Relaxed point defects in CdSb4Te7 (P-3m1)

Each is one defect in a periodic cell, named by the atoms that it adds and removes. Nearby atoms may have rearranged, and its site needn't be the most stable one. Unless it was free, the lattice is the bulk crystal's, which may come from another functional.

One interstitial Sb atom (Cd7Sb29Te49, charge +3), relaxed in r2SCAN+rVV10:
85
Lattice="8.612 7.4582 0 10.765 -3.7291 0 -4.306 0 -23.8659" pbc="T T T"
Te -2.158 1.25 -22.3
Te 2.181 1.25 -22.295
Te 6.459 1.26 -22.252
Te 10.772 1.278 -22.296
Te 4.315 5.022 -22.266
Te 8.635 4.974 -22.266
Te 4.318 -2.471 -22.226
Sb 0.01 2.463 -20.552
Sb 2.25 -1.251 -20.278
Sb 6.429 -1.342 -20.299
Sb 4.439 2.393 -20.3
Sb 12.887 2.51 -20.29
Sb 8.671 2.616 -20.326
Sb 6.353 6.178 -20.296
Te -0.007 0.004 -18.695
Te 8.606 0.016 -18.713
Te 2.169 3.71 -18.716
Te 4.35 -0.025 -18.584
Te 6.477 3.726 -18.61
Te 15.053 3.696 -18.59
Te 10.781 3.755 -18.597
Sb -0.032 2.541 -17.003
Te 6.433 1.283 -15.484
Te 4.335 4.997 -15.478
Te 8.614 4.961 -15.48
Te 12.918 4.993 -15.456
Te 8.586 -2.458 -15.351
Te 2.199 1.217 -15.359
Te 10.773 1.319 -15.372
Sb 2.13 -1.34 -13.751
Sb 4.337 2.538 -13.759
Sb 8.525 2.495 -13.763
Sb 6.497 6.13 -13.757
Sb 6.354 -1.154 -13.743
Sb 13.044 2.523 -13.733
Sb 10.756 -1.251 -13.448
Te 0.005 -0.029 -11.778
Te 4.297 0.009 -11.819
Te 8.58 0.008 -11.78
Te 12.947 0.017 -11.772
Te 6.465 3.73 -11.833
Te 10.761 3.699 -11.8
Te 15.087 3.733 -11.813
Sb 12.925 4.97 -9.891
Sb 8.639 -2.482 -9.814
Sb 6.434 1.23 -9.782
Sb 10.774 1.239 -9.837
Sb 2.168 1.259 -9.808
Sb 8.663 4.929 -9.791
Sb 4.326 5.019 -9.799
Te 6.443 -1.264 -8.155
Te 12.919 2.47 -8.161
Te 10.772 6.194 -8.157
Te 10.77 -1.284 -8.135
Te 8.605 2.431 -8.125
Te 4.303 2.48 -8.125
Te 6.484 6.203 -8.136
Te -0.012 0 -5.405
Te 4.282 0.004 -5.416
Te 8.592 -0.005 -5.429
Te 12.891 0.001 -5.416
Te 6.451 3.742 -5.422
Te 10.744 3.73 -5.403
Te 15.063 3.727 -5.421
Sb 8.597 -2.485 -3.776
Sb 2.148 1.233 -3.769
Sb 10.736 1.241 -3.778
Sb 15.038 1.243 -3.786
Sb 6.447 1.264 -3.786
Sb 8.592 4.977 -3.765
Sb 12.91 4.975 -3.778
Te 6.456 -1.262 -1.788
Te 10.75 -1.29 -1.76
Te 12.874 2.449 -1.801
Te 4.292 2.459 -1.805
Te 8.591 2.476 -1.796
Te 17.188 2.464 -1.78
Te 10.777 6.174 -1.796
Cd 4.317 0.006 -0.15
Cd 8.643 0.01 -0.166
Cd 12.926 -0.019 -0.156
Cd 15.015 3.739 -0.185
Cd 8.606 7.401 -0.183
Cd 6.442 3.714 -0.148
Cd 10.756 3.723 -0.104

Cd in place of one Te atom (Cd8Sb28Te48, charge +2), relaxed in r2SCAN+rVV10:
84
Lattice="8.612 7.4582 0 10.765 -3.7291 0 -4.306 0 -23.8659" pbc="T T T"
Cd 10.794 3.759 -23.861
Te 4.329 -2.431 -22.208
Te -2.144 1.273 -22.207
Te 2.133 1.282 -22.208
Te 6.475 1.274 -22.207
Te 10.763 1.279 -22.221
Te 4.311 5.005 -22.194
Te 8.622 4.993 -22.226
Sb 2.156 -1.236 -20.191
Sb 6.477 -1.226 -20.195
Sb -0.005 2.487 -20.185
Sb 4.315 2.494 -20.195
Sb 8.629 2.494 -20.206
Sb 12.925 2.492 -20.191
Sb 6.462 6.218 -20.206
Te -0.001 0.001 -18.518
Te 4.316 0.01 -18.53
Te 8.611 0.016 -18.531
Te 2.155 3.737 -18.53
Te 6.461 3.738 -18.543
Te 10.77 3.742 -18.519
Te 15.077 3.721 -18.534
Te 4.347 -2.453 -15.575
Te 8.611 -2.456 -15.562
Te 2.163 1.286 -15.569
Te 10.753 1.275 -15.551
Te 8.591 4.989 -15.551
Te 6.485 1.283 -15.536
Te 4.298 4.956 -15.534
Sb 2.195 -1.234 -13.951
Sb 6.483 -1.253 -13.856
Sb 10.733 -1.211 -13.877
Sb 8.63 2.471 -13.851
Sb 4.288 2.461 -13.815
Sb 12.949 2.472 -13.84
Sb 6.419 6.187 -13.84
Te 4.306 -0.021 -11.867
Te 8.625 0.002 -11.877
Te 12.908 -0.001 -11.888
Te 6.461 3.717 -11.86
Te 15.07 3.727 -11.912
Te -0.062 0.022 -11.818
Te 10.817 3.792 -11.804
Sb 8.718 -2.532 -9.935
Sb 2.232 1.234 -9.94
Sb 6.461 1.219 -9.893
Sb 10.759 1.215 -9.895
Sb 12.911 4.922 -9.859
Sb 4.307 4.997 -9.936
Sb 8.614 4.953 -9.895
Te 4.327 2.484 -8.253
Te 10.773 -1.293 -8.247
Te 8.601 2.454 -8.228
Te 12.9 2.458 -8.222
Te 6.468 6.209 -8.246
Te 10.767 6.177 -8.24
Cd 6.367 -1.063 -7.677
Te 4.338 -0.006 -5.482
Te 8.486 -0.048 -5.52
Te 15.057 3.833 -5.511
Te -0.015 -0.007 -5.379
Te 12.889 0.003 -5.386
Te 6.45 3.73 -5.388
Te 10.744 3.743 -5.376
Sb 8.547 -2.475 -3.79
Sb 6.448 1.218 -3.778
Sb 12.928 5.019 -3.783
Sb 15.062 1.195 -3.734
Sb 2.035 1.279 -3.686
Sb 10.805 1.304 -3.712
Sb 8.588 4.978 -3.706
Te 6.44 -1.269 -1.758
Te 10.77 -1.296 -1.768
Te 4.282 2.532 -1.788
Te 12.834 2.453 -1.82
Te 17.17 2.466 -1.752
Te 10.756 6.21 -1.751
Te 8.598 2.446 -1.732
Cd 4.298 0.005 -0.04
Cd 8.577 0.03 0.001
Cd 12.911 0.007 -0.032
Cd 6.457 3.741 -0.034
Cd 10.744 3.745 -0.033
Cd 8.604 7.452 -0.027

Cd in place of one Te atom (Cd8Sb28Te48, charge -2), relaxed in r2SCAN+rVV10:
84
Lattice="8.612 7.4582 0 10.765 -3.7291 0 -4.306 0 -23.8659" pbc="T T T"
Te 4.33 -2.451 -22.215
Te -2.125 1.281 -22.181
Te 2.175 1.279 -22.185
Te 6.468 1.264 -22.185
Te 10.777 1.275 -22.197
Te 4.314 5.002 -22.176
Te 8.623 4.997 -22.209
Sb 2.163 -1.235 -20.169
Sb 6.475 -1.247 -20.18
Sb 0.017 2.484 -20.163
Sb 4.329 2.476 -20.158
Sb 8.629 2.484 -20.187
Sb 6.457 6.213 -20.184
Sb 12.921 2.483 -20.149
Te 0.008 0 -18.499
Te 4.313 -0.013 -18.49
Te 8.62 0.001 -18.512
Te 2.169 3.741 -18.483
Te 6.482 3.73 -18.506
Te 10.758 3.737 -18.496
Te 15.097 3.729 -18.499
Te 4.303 -2.453 -15.602
Te 8.601 -2.445 -15.573
Te 2.134 1.298 -15.58
Te 6.457 1.295 -15.57
Te 10.766 1.309 -15.565
Te 4.306 5.032 -15.567
Te 8.602 5.029 -15.556
Sb 6.426 -1.214 -13.932
Sb 10.678 -1.208 -13.896
Sb 4.321 2.405 -13.857
Sb 12.978 2.577 -13.883
Sb 2.027 -1.155 -13.84
Sb 8.686 2.517 -13.79
Sb 6.387 6.177 -13.773
Te -0.006 0.046 -11.933
Te 4.316 0 -11.942
Te 8.579 0.006 -11.92
Te 12.919 0.024 -11.905
Te 6.428 3.756 -11.928
Te 10.775 3.752 -11.929
Te 15.045 3.806 -11.922
Sb 2.21 1.274 -10.053
Sb 10.729 1.28 -10.074
Sb 4.314 5.038 -10.054
Sb 8.614 4.991 -10.02
Sb 6.444 1.158 -9.71
Sb 8.59 -2.39 -9.555
Sb 12.993 5.048 -9.481
Te 10.847 -1.229 -8.252
Te 12.878 2.437 -8.257
Te 4.299 2.532 -8.295
Te 8.596 2.509 -8.292
Te 6.49 6.178 -8.274
Te 10.7 6.217 -8.224
Cd 6.488 -1.194 -7.886
Te 4.366 -0.065 -5.516
Te 8.487 -0.083 -5.54
Te 15.058 3.754 -5.498
Te -0.027 -0.019 -5.392
Te 12.905 -0.018 -5.372
Te 6.444 3.712 -5.391
Te 10.741 3.706 -5.407
Sb 8.559 -2.493 -3.792
Sb 6.432 1.188 -3.793
Sb 12.934 4.976 -3.796
Sb 2.098 1.235 -3.725
Sb 15.09 1.22 -3.724
Sb 10.777 1.251 -3.747
Sb 8.611 4.954 -3.71
Te 6.436 -1.294 -1.755
Te 10.778 -1.314 -1.763
Te 4.291 2.448 -1.758
Te 12.843 2.416 -1.774
Te 8.601 2.431 -1.725
Te 17.189 2.434 -1.735
Te 10.748 6.176 -1.736
Cd 4.315 0.009 -0.026
Cd 8.612 -0.008 -0.022
Cd 12.919 -0.011 -0.032
Cd 6.458 3.721 -0.026
Cd 10.744 3.721 -0.017
Cd 15.064 3.727 -0.013
Cd 8.63 7.447 -0.011

Cd in place of one Te atom (Cd8Sb28Te48, charge -4), relaxed in r2SCAN+rVV10:
84
Lattice="8.612 7.4582 0 10.765 -3.7291 0 -4.306 0 -23.8659" pbc="T T T"
Te 4.327 -2.456 -22.16
Te -2.127 1.261 -22.162
Te 6.476 1.274 -22.163
Te 10.768 1.259 -22.173
Te 4.317 4.988 -22.175
Te 8.641 4.997 -22.163
Te 2.178 1.26 -22.145
Sb 12.922 2.494 -20.156
Sb 6.473 6.196 -20.158
Sb 2.175 -1.254 -20.132
Sb 6.501 -1.238 -20.141
Sb 0.01 2.486 -20.126
Sb 4.321 2.47 -20.147
Sb 8.633 2.491 -20.136
Te 0.003 -0.017 -18.473
Te 4.334 -0.016 -18.466
Te 2.184 3.728 -18.472
Te 6.477 3.728 -18.462
Te 15.079 3.718 -18.492
Te 8.63 -0.012 -18.44
Te 10.791 3.703 -18.45
Te 8.713 4.956 -15.672
Te 8.58 -2.499 -15.577
Te 10.715 1.212 -15.649
Te 2.155 1.253 -15.606
Te 6.417 1.33 -15.647
Te 12.956 4.97 -15.546
Te 4.301 5.053 -15.528
Sb 8.592 2.494 -14.07
Sb 10.733 -1.195 -13.96
Sb 2.106 -1.303 -13.928
Sb 4.332 2.483 -13.923
Sb 6.428 -1.43 -13.731
Sb 13.069 2.56 -13.69
Sb 6.28 6.325 -13.711
Te 12.895 -0.015 -11.955
Te 6.452 3.721 -11.966
Te 10.743 3.733 -11.956
Te 0.026 -0.001 -11.94
Te 4.319 0.009 -11.942
Te 8.639 0.01 -11.942
Cd 15.073 3.73 -11.947
Sb 8.464 -2.56 -10.203
Sb 13.1 4.866 -10.185
Sb 4.344 5.156 -10.169
Sb 6.434 1.246 -9.976
Sb 8.662 5.034 -9.967
Sb 10.799 1.194 -9.939
Sb 2.185 1.232 -9.833
Te 6.468 -1.324 -8.369
Te 8.613 2.477 -8.291
Te 12.952 2.499 -8.325
Te 6.421 6.218 -8.348
Te 2.057 -1.226 -8.223
Te 10.827 -1.214 -8.25
Te 4.355 2.398 -8.247
Te -0.018 0.029 -5.427
Te 4.292 0.002 -5.415
Te 8.589 0 -5.403
Te 12.909 0.017 -5.437
Te 6.437 3.746 -5.408
Te 10.769 3.747 -5.404
Te 15.069 3.74 -5.39
Sb 8.613 -2.496 -3.719
Sb 2.138 1.241 -3.739
Sb 10.762 1.245 -3.749
Sb 15.035 1.242 -3.734
Sb 6.448 1.256 -3.727
Sb 8.597 4.985 -3.742
Sb 12.911 4.99 -3.717
Te 6.458 -1.263 -1.7
Te 10.765 -1.256 -1.704
Te 4.296 2.459 -1.709
Te 8.592 2.469 -1.731
Te 12.897 2.471 -1.716
Te 17.209 2.457 -1.716
Te 10.741 6.195 -1.716
Cd 4.312 -0.011 -0.01
Cd 8.621 0.014 -0.002
Cd 12.92 0.001 -0.004
Cd 6.457 3.716 -0.004
Cd 10.764 3.744 0.001
Cd 15.085 3.733 -0.002
Cd 19.369 3.727 -0.002

Cd in place of one Te atom (Cd8Sb28Te48, charge -3, atomic moments summing to 0.5 μB), relaxed in r2SCAN+rVV10:
84
Lattice="8.612 7.4582 0 10.765 -3.7291 0 -4.306 0 -23.8659" pbc="T T T"
Te 4.327 -2.454 -22.167
Te -2.129 1.264 -22.161
Te 2.177 1.262 -22.155
Te 6.484 1.277 -22.167
Te 10.773 1.262 -22.171
Te 4.319 4.995 -22.173
Te 8.637 5 -22.166
Sb 6.494 -1.24 -20.155
Sb 12.927 2.493 -20.168
Sb 6.468 6.196 -20.162
Sb 2.177 -1.255 -20.147
Sb 0.016 2.476 -20.141
Sb 4.324 2.475 -20.149
Sb 8.641 2.485 -20.147
Te 0.012 -0.023 -18.482
Te 4.33 -0.012 -18.48
Te 8.635 -0.008 -18.458
Te 2.178 3.729 -18.483
Te 6.484 3.721 -18.468
Te 10.794 3.705 -18.468
Te 15.076 3.721 -18.495
Te 4.35 -2.478 -15.55
Te 8.596 -2.479 -15.596
Te 2.152 1.249 -15.603
Te 10.728 1.245 -15.606
Te 6.426 1.322 -15.632
Te 4.289 5.026 -15.561
Te 8.692 4.96 -15.636
Sb 8.589 2.51 -14.014
Sb 2.124 -1.301 -13.913
Sb 10.748 -1.213 -13.944
Sb 4.332 2.451 -13.908
Sb 6.466 -1.407 -13.758
Sb 6.248 6.32 -13.798
Sb 13.064 2.509 -13.737
Te 2.135 3.717 -11.958
Te 6.435 3.739 -11.956
Te 0.004 -0.002 -11.947
Te 4.332 -0.008 -11.945
Te 8.634 0.008 -11.937
Te 10.767 3.732 -11.947
Cd 15.073 3.729 -11.949
Sb 8.466 -2.512 -10.159
Sb 13.134 4.867 -10.098
Sb 4.302 5.136 -10.14
Sb 10.785 1.212 -9.952
Sb 6.434 1.278 -9.991
Sb 8.645 5.031 -9.981
Sb 2.181 1.216 -9.88
Te 6.48 -1.297 -8.334
Te 2.079 -1.232 -8.254
Te 10.804 -1.245 -8.29
Te 4.345 2.405 -8.262
Te 8.613 2.479 -8.293
Te 12.94 2.478 -8.299
Te 6.415 6.207 -8.343
Te -0.026 0.024 -5.41
Te 4.29 0.01 -5.412
Te 8.593 -0.001 -5.392
Te 12.905 0.011 -5.421
Te 6.444 3.743 -5.396
Te 10.76 3.749 -5.395
Te 15.071 3.737 -5.384
Sb 8.608 -2.492 -3.706
Sb 2.131 1.246 -3.733
Sb 15.044 1.244 -3.722
Sb 6.447 1.254 -3.726
Sb 10.759 1.253 -3.738
Sb 8.598 4.986 -3.727
Sb 12.915 4.994 -3.718
Te 6.451 -1.267 -1.702
Te 10.76 -1.259 -1.709
Te 4.291 2.456 -1.708
Te 8.595 2.467 -1.722
Te 12.899 2.47 -1.718
Te 17.21 2.457 -1.709
Te 10.746 6.195 -1.712
Cd 10.764 -3.728 -0.003
Cd 4.314 -0.009 -0.008
Cd 8.623 0.013 -0.005
Cd 12.921 0.001 -0.006
Cd 6.456 3.717 -0.003
Cd 10.764 3.744 -0.003
Cd 15.079 3.73 -0.004

Sb in place of one Cd atom (Cd15Sb65Te112, charge +1), relaxed in r2SCAN+rVV10:
192
Lattice="17.2239 0 0 8.612 14.9164 0 0 0 23.8659" pbc="T T T"
Sb -0.002 0 -0.002
Cd 8.611 0 -0.001
Cd 12.898 0.001 0.001
Cd 2.162 3.746 -0.001
Cd 15.061 3.747 -0.002
Cd 4.305 7.458 -0.002
Cd 12.917 7.458 -0.002
Cd 17.225 7.456 0.004
Cd 15.073 11.185 0
Cd 19.377 11.186 0.002
Te 6.455 1.25 1.695
Te 2.17 1.257 1.717
Te 10.766 1.252 1.697
Te 15.05 1.259 1.72
Te 4.307 4.97 1.696
Te 8.61 4.976 1.693
Te 12.911 4.972 1.699
Te 17.221 4.965 1.688
Te 6.463 8.701 1.698
Te 10.758 8.697 1.698
Te 15.068 8.7 1.691
Te 19.38 8.7 1.691
Te 8.614 12.403 1.719
Te 12.91 12.434 1.686
Te 17.224 12.436 1.689
Te 21.537 12.436 1.689
Sb 4.322 2.488 3.716
Sb 8.609 2.472 3.671
Sb 12.896 2.493 3.715
Sb 17.221 2.491 3.721
Sb 6.45 6.213 3.675
Sb 10.766 6.211 3.678
Sb 15.071 6.213 3.685
Sb 19.372 6.212 3.684
Sb 8.609 9.911 3.713
Sb 12.921 9.933 3.683
Sb 17.223 9.938 3.681
Sb 21.524 9.935 3.686
Sb 10.774 13.657 3.715
Sb 15.071 13.661 3.682
Sb 19.372 13.663 3.683
Sb 23.67 13.662 3.716
Te 12.916 7.456 5.348
Te 17.222 7.46 5.348
Te 15.071 11.185 5.347
Te 19.372 11.185 5.347
Te 17.219 14.911 5.344
Te 6.469 3.732 5.356
Te 10.749 3.723 5.361
Te 15.065 3.737 5.37
Te 19.376 3.738 5.371
Te 8.601 7.444 5.364
Te 21.522 7.455 5.35
Te 10.769 11.178 5.365
Te 23.673 11.177 5.365
Te 8.61 14.912 5.37
Te 12.927 14.908 5.366
Te 21.515 14.911 5.366
Te 2.158 1.247 8.28
Te 6.465 1.249 8.281
Te 10.768 1.246 8.283
Te 15.075 1.247 8.278
Te 4.313 4.976 8.279
Te 8.615 4.977 8.283
Te 12.921 4.977 8.275
Te 17.229 4.977 8.28
Te 6.462 8.704 8.283
Te 10.769 8.703 8.278
Te 15.076 8.706 8.278
Te 19.381 8.705 8.276
Te 8.617 12.434 8.277
Te 12.923 12.433 8.28
Te 17.229 12.436 8.276
Te 21.534 12.434 8.278
Sb 4.301 2.483 9.974
Sb 8.609 2.481 9.977
Sb 12.914 2.482 9.972
Sb 17.219 2.482 9.972
Sb 6.451 6.215 9.977
Sb 10.764 6.213 9.972
Sb 15.067 6.213 9.97
Sb 19.372 6.212 9.969
Sb 8.607 9.943 9.972
Sb 12.915 9.942 9.971
Sb 17.22 9.943 9.969
Sb 21.524 9.943 9.971
Sb 10.76 13.67 9.972
Sb 15.066 13.67 9.969
Sb 19.373 13.668 9.972
Sb 23.678 13.67 9.97
Te 0 0 11.934
Te 4.307 -0.001 11.935
Te 8.612 0 11.934
Te 12.917 0.001 11.933
Te 2.153 3.73 11.934
Te 6.458 3.729 11.936
Te 10.765 3.73 11.935
Te 15.071 3.73 11.933
Te 4.306 7.458 11.934
Te 8.614 7.457 11.936
Te 12.918 7.458 11.934
Te 17.222 7.459 11.932
Te 6.459 11.186 11.933
Te 10.765 11.186 11.934
Te 15.07 11.186 11.932
Te 19.377 11.188 11.931
Sb 2.158 1.246 13.898
Sb 6.464 1.248 13.896
Sb 10.77 1.247 13.899
Sb 15.076 1.246 13.896
Sb 4.312 4.973 13.897
Sb 8.616 4.973 13.899
Sb 12.921 4.974 13.897
Sb 17.229 4.973 13.896
Sb 6.464 8.704 13.899
Sb 10.769 8.703 13.898
Sb 15.072 8.702 13.896
Sb 19.384 8.701 13.891
Sb 8.617 12.434 13.896
Sb 12.922 12.434 13.896
Sb 17.226 12.436 13.891
Sb 21.535 12.434 13.894
Te 4.302 2.481 15.591
Te 8.607 2.481 15.593
Te 12.912 2.483 15.589
Te 17.218 2.483 15.591
Te 6.455 6.21 15.592
Te 10.76 6.21 15.591
Te 15.066 6.212 15.591
Te 19.373 6.213 15.585
Te 8.607 9.939 15.589
Te 12.915 9.939 15.592
Te 17.219 9.94 15.587
Te 21.523 9.941 15.589
Te 10.761 13.669 15.59
Te 15.067 13.67 15.586
Te 19.37 13.667 15.587
Te 23.678 13.669 15.588
Te 4.32 0.004 18.498
Te 8.616 0.005 18.519
Te 12.908 0.008 18.499
Te 17.224 0.004 18.493
Te 2.162 3.74 18.495
Te 6.464 3.731 18.517
Te 10.764 3.731 18.517
Te 15.065 3.739 18.498
Te 4.312 7.459 18.513
Te 8.613 7.456 18.515
Te 12.919 7.459 18.516
Te 17.235 7.471 18.499
Te 6.458 11.179 18.493
Te 10.767 11.18 18.495
Te 15.086 11.195 18.503
Te 19.366 11.184 18.509
Sb 2.164 1.255 20.145
Sb 15.06 1.259 20.148
Sb 17.225 5.006 20.149
Sb 8.611 12.426 20.143
Sb 12.938 12.423 20.149
Sb 21.512 12.428 20.149
Sb 6.464 1.253 20.181
Sb 10.763 1.254 20.182
Sb 4.311 4.981 20.178
Sb 8.613 4.978 20.182
Sb 12.913 4.982 20.18
Sb 6.462 8.703 20.178
Sb 10.764 8.704 20.178
Sb 15.07 8.706 20.184
Sb 19.386 8.703 20.188
Sb 17.226 12.445 20.193
Te 17.22 2.513 22.144
Te 10.783 13.657 22.142
Te 23.663 13.659 22.146
Te 4.298 2.48 22.174
Te 8.61 2.48 22.174
Te 12.925 2.482 22.178
Te 6.455 6.215 22.171
Te 10.767 6.217 22.172
Te 15.076 6.22 22.163
Te 19.371 6.214 22.165
Te 12.924 9.944 22.163
Te 17.225 9.939 22.17
Te 21.527 9.945 22.167
Te 8.613 9.95 22.176
Te 15.068 13.666 22.166
Te 19.38 13.667 22.169
Cd 4.323 -0.001 23.862
Cd 6.457 3.73 23.859
Cd 10.762 3.732 23.862
Cd 8.61 7.46 23.859
Cd 6.448 11.169 23.863
Cd 10.775 11.17 23.863

Te in place of one Cd atom (Cd15Sb64Te113, charge +2), relaxed in r2SCAN+rVV10:
192
Lattice="17.2239 0 0 8.612 14.9164 0 0 0 23.8659" pbc="T T T"
Te -0.001 0 -0.001
Cd 8.611 0 -0.001
Cd 12.882 0.003 0.001
Cd 2.171 3.761 0.001
Cd 4.305 7.458 -0.001
Cd 12.917 7.458 -0.001
Cd 17.226 7.456 0.008
Cd 10.781 11.155 0
Cd 15.075 11.181 0.004
Cd 19.377 11.184 0.006
Te 2.188 1.265 1.714
Te 6.456 1.255 1.699
Te 10.763 1.257 1.7
Te 15.038 1.266 1.715
Te 4.311 4.971 1.701
Te 8.611 4.976 1.694
Te 12.907 4.971 1.704
Te 17.222 4.966 1.689
Te 6.465 8.696 1.703
Te 10.757 8.692 1.703
Te 15.066 8.697 1.693
Te 19.383 8.699 1.694
Te 8.614 12.388 1.714
Te 12.909 12.433 1.686
Te 17.225 12.438 1.69
Te 21.537 12.437 1.688
Sb 4.321 2.486 3.716
Sb 8.607 2.468 3.668
Sb 12.894 2.493 3.72
Sb 17.223 2.496 3.738
Sb 6.447 6.215 3.674
Sb 10.769 6.212 3.675
Sb 15.073 6.216 3.685
Sb 19.37 6.22 3.687
Sb 8.609 9.91 3.717
Sb 12.926 9.932 3.684
Sb 17.223 9.938 3.684
Sb 21.52 9.937 3.686
Sb 10.782 13.656 3.729
Sb 15.075 13.658 3.681
Sb 19.369 13.66 3.682
Sb 23.664 13.661 3.733
Te 12.913 7.455 5.348
Te 15.071 11.185 5.346
Te 19.372 11.188 5.347
Te 17.219 14.913 5.344
Te 6.464 3.73 5.357
Te 10.75 3.719 5.365
Te 15.066 3.737 5.374
Te 19.378 3.738 5.374
Te 8.602 7.447 5.367
Te 17.221 7.461 5.35
Te 21.525 7.457 5.35
Te 10.768 11.179 5.366
Te 23.674 11.18 5.369
Te 8.611 14.911 5.382
Te 12.927 14.909 5.37
Te 21.516 14.912 5.371
Te 2.159 1.246 8.282
Te 6.464 1.246 8.28
Te 10.771 1.242 8.283
Te 15.075 1.247 8.279
Te 4.311 4.975 8.278
Te 8.616 4.977 8.269
Te 12.922 4.975 8.274
Te 17.228 4.976 8.278
Te 6.462 8.705 8.283
Te 10.77 8.703 8.276
Te 15.074 8.705 8.278
Te 19.382 8.706 8.274
Te 8.618 12.434 8.277
Te 12.923 12.432 8.278
Te 17.229 12.435 8.274
Te 21.536 12.435 8.277
Sb 4.301 2.481 9.975
Sb 8.609 2.478 9.974
Sb 12.915 2.481 9.972
Sb 17.218 2.481 9.972
Sb 6.449 6.216 9.975
Sb 10.766 6.214 9.97
Sb 15.068 6.213 9.97
Sb 19.37 6.212 9.967
Sb 8.607 9.945 9.972
Sb 12.915 9.944 9.971
Sb 17.221 9.943 9.967
Sb 21.523 9.945 9.97
Sb 10.76 13.669 9.972
Sb 15.065 13.668 9.968
Sb 19.374 13.666 9.971
Sb 23.679 13.67 9.97
Te 0 0 11.934
Te 4.308 -0.001 11.934
Te 8.612 0 11.933
Te 12.916 0.001 11.932
Te 2.154 3.732 11.934
Te 6.461 3.73 11.934
Te 10.764 3.732 11.933
Te 15.07 3.73 11.933
Te 4.306 7.458 11.933
Te 8.615 7.455 11.933
Te 12.918 7.458 11.933
Te 17.221 7.461 11.933
Te 6.458 11.185 11.933
Te 10.766 11.186 11.934
Te 15.071 11.185 11.934
Te 19.375 11.186 11.933
Sb 2.157 1.246 13.896
Sb 10.77 1.248 13.899
Sb 15.076 1.247 13.894
Sb 6.462 1.25 13.895
Sb 4.312 4.971 13.896
Sb 8.615 4.973 13.899
Sb 12.92 4.973 13.896
Sb 17.229 4.972 13.895
Sb 6.465 8.704 13.899
Sb 10.767 8.703 13.897
Sb 15.069 8.703 13.896
Sb 19.387 8.7 13.892
Sb 8.617 12.435 13.894
Sb 12.921 12.436 13.895
Sb 17.226 12.438 13.893
Sb 21.535 12.435 13.891
Te 4.3 2.482 15.589
Te 8.606 2.481 15.592
Te 12.913 2.484 15.588
Te 17.218 2.482 15.59
Te 6.454 6.211 15.592
Te 10.761 6.211 15.588
Te 15.066 6.213 15.59
Te 19.374 6.211 15.583
Te 8.607 9.94 15.589
Te 12.914 9.941 15.592
Te 17.22 9.939 15.597
Te 21.525 9.941 15.587
Te 10.76 13.67 15.587
Te 15.065 13.675 15.584
Te 19.371 13.67 15.587
Te 23.678 13.67 15.584
Te 4.319 0.004 18.495
Te 8.614 0.003 18.52
Te 12.907 0.007 18.495
Te 17.223 0.004 18.481
Te 2.16 3.736 18.495
Te 6.464 3.728 18.517
Te 10.765 3.73 18.518
Te 15.067 3.737 18.496
Te 4.31 7.459 18.514
Te 8.614 7.455 18.515
Te 12.921 7.46 18.517
Te 17.234 7.469 18.497
Te 6.456 11.178 18.49
Te 10.767 11.179 18.49
Te 15.083 11.196 18.497
Te 19.371 11.186 18.508
Sb 2.17 1.255 20.131
Sb 15.053 1.26 20.134
Sb 17.225 5.005 20.146
Sb 8.611 12.421 20.127
Sb 12.939 12.422 20.143
Sb 21.513 12.43 20.149
Sb 6.466 1.256 20.182
Sb 10.759 1.258 20.183
Sb 4.316 4.979 20.178
Sb 8.612 4.978 20.18
Sb 12.909 4.984 20.181
Sb 6.464 8.696 20.178
Sb 10.761 8.7 20.179
Sb 15.066 8.703 20.187
Sb 19.388 8.7 20.191
Sb 17.226 12.448 20.196
Te 17.22 2.528 22.149
Te 10.796 13.649 22.149
Te 23.647 13.651 22.15
Te 4.297 2.48 22.175
Te 8.609 2.477 22.174
Te 12.925 2.482 22.177
Te 6.452 6.217 22.17
Te 10.769 6.219 22.17
Te 15.079 6.224 22.16
Te 19.371 6.219 22.16
Te 12.928 9.944 22.159
Te 17.224 9.939 22.169
Te 21.523 9.945 22.162
Te 8.612 9.95 22.176
Te 15.071 13.659 22.163
Te 19.378 13.661 22.164
Cd 6.457 3.732 23.857
Cd 10.76 3.735 23.86
Cd 15.055 3.761 23.863
Cd 8.609 7.46 23.856
Cd 6.44 11.155 23.863
Cd 12.951 14.913 23.862
